Relaxed crystal structures

Ta2NbO7F (Cmmm), relaxed in r2SCAN:
{"group": "Cmmm", "cell": {"a": 6.445, "b": 10.713, "c": 3.842}, "sites": [["Ta", "4i", 0, 0.3019, 0], ["Nb", "2a", 0, 0, 0], ["O", "2d", 0, 0, 0.5], ["O", "4j", 0, 0.3147, 0.5], ["O", "8p", 0.1913, 0.1464, 0], ["F", "2b", 0.5, 0, 0]]}

TaNbO4 (P21), relaxed in r2SCAN:
{"group": "P2_1", "cell": {"a": 5.996, "b": 4.843, "c": 5.69, "beta": 121.87}, "sites": [["Ta", "2a", 0.2346, 0.988, 0.7656], ["Nb", "2a", 0.772, 0.0316, 0.74], ["O", "2a", 0.1386, 0.2374, 0.9741], ["O", "2a", 0.888, 0.7811, 0.5328], ["O", "2a", 0.4111, 0.7101, 0.0509], ["O", "2a", 0.6019, 0.314, 0.4568]]}
